Relaxed crystal structures

Sr2AlHO3 (I4mm), relaxed in r2SCAN:
{"group": "I4mm", "cell": {"a": 3.754, "c": 12.84}, "sites": [["Sr", "2a", 0, 0, 0], ["Sr", "2a", 0, 0, 0.2744], ["Al", "2a", 0, 0, 0.621], ["O", "2a", 0, 0, 0.4766], ["O", "4b", 0, 0.5, 0.1427], ["H", "2a", 0, 0, 0.8062]]}

LiSrAlH6 (F-43m), relaxed in r2SCAN:
{"group": "F-43m", "cell": {"a": 7.359}, "sites": [["Li", "4a", 0, 0, 0], ["Sr", "4c", 0.25, 0.25, 0.25], ["Al", "4b", 0.5, 0.5, 0.5], ["H", "24f", 0.2638, 0, 0]]}

SrAlHO2 (P4/mmm), relaxed in r2SCAN:
{"group": "P4/mmm", "cell": {"a": 3.779, "c": 3.677}, "sites": [["Sr", "1a", 0, 0, 0], ["Al", "1d", 0.5, 0.5, 0.5], ["O", "2e", 0, 0.5, 0.5], ["H", "1c", 0.5, 0.5, 0]]}

SrAlHO2 (Ima2), relaxed in r2SCAN:
{"group": "Ima2", "cell": {"a": 7.393, "b": 5.455, "c": 5.479}, "sites": [["Sr", "4a", 0, 0, 0.46], ["Al", "4b", 0.25, 0.9615, 0.9635], ["O", "4a", 0, 0, 0.9507], ["O", "4b", 0.25, 0.7497, 0.7122], ["H", "4b", 0.25, 0.2416, 0.1758]]}

SrAlHO2 (Ima2), relaxed in r2SCANh:
{"group": "Ima2", "cell": {"a": 7.369, "b": 5.449, "c": 5.466}, "sites": [["Sr", "4a", 0, 0, 0.46], ["Al", "4b", 0.25, 0.9612, 0.9634], ["O", "4a", 0, 0, 0.9517], ["O", "4b", 0.25, 0.7501, 0.7119], ["H", "4b", 0.25, 0.2419, 0.1785]]}

SrAcAlO4 (I4mm), relaxed in r2SCAN:
{"group": "I4mm", "cell": {"a": 3.798, "c": 12.908}, "sites": [["Sr", "2a", 0, 0, 0], ["Ac", "2a", 0, 0, 0.2826], ["Al", "2a", 0, 0, 0.6286], ["O", "2a", 0, 0, 0.4815], ["O", "4b", 0, 0.5, 0.1417], ["O", "2a", 0, 0, 0.8035]]}

SrAcAlO4 (I4mm), relaxed in PBEsol:
{"group": "I4mm", "cell": {"a": 3.79, "c": 12.757}, "sites": [["Sr", "2a", 0, 0, 0], ["Ac", "2a", 0, 0, 0.2829], ["Al", "2a", 0, 0, 0.6305], ["O", "2a", 0, 0, 0.4804], ["O", "4b", 0, 0.5, 0.142], ["O", "2a", 0, 0, 0.8026]]}

SrAlHO2 (Pmma), relaxed in r2SCAN:
{"group": "Pmma", "cell": {"a": 5.423, "b": 3.671, "c": 5.419}, "sites": [["Sr", "2e", 0.25, 0, 0.2497], ["Al", "2f", 0.25, 0.5, 0.7762], ["O", "2b", 0, 0.5, 0], ["O", "2e", 0.25, 0, 0.72], ["H", "2d", 0, 0.5, 0.5]]}

SrBiAlO4 (Cm), relaxed in r2SCAN:
{"group": "Cm", "cell": {"a": 5.375, "b": 5.317, "c": 6.667, "beta": 110.93}, "sites": [["Sr", "2a", 0, 0, 0], ["Bi", "2a", 0.3246, 0, 0.5701], ["Al", "2a", 0.6322, 0, 0.2779], ["O", "2a", 0.4937, 0, 0.9706], ["O", "2a", 0.75, 0, 0.6069], ["O", "4b", 0.3794, 0.2448, 0.2994]]}

SrAcAlO4 (Cmcm), relaxed in r2SCAN:
{"group": "Cmcm", "cell": {"a": 5.381, "b": 12.825, "c": 5.391}, "sites": [["Al", "4c", 0, 0.2524, 0.25], ["Sr", "4c", 0, 0.6079, 0.25], ["Ac", "4c", 0, 0.8901, 0.25], ["O", "4c", 0, 0.4072, 0.25], ["O", "4c", 0, 0.0905, 0.25], ["O", "8d", 0.25, 0.25, 0]]}

SrAcAlO4 (C2/m), relaxed in r2SCAN:
{"group": "C2/m", "cell": {"a": 13.331, "b": 3.83, "c": 7.625, "beta": 106.38}, "sites": [["Al", "2a", 0, 0, 0], ["Al", "2c", 0, 0, 0.5], ["Ac", "4i", 0.6405, 0, 0.3163], ["Sr", "4i", 0.6414, 0, 0.8229], ["O", "4i", 0.1576, 0, 0.0859], ["O", "4i", 0.159, 0, 0.5719], ["O", "4i", -0.0013, 0, 0.2497], ["O", "2b", 0, 0.5, 0], ["O", "2d", 0, 0.5, 0.5]]}
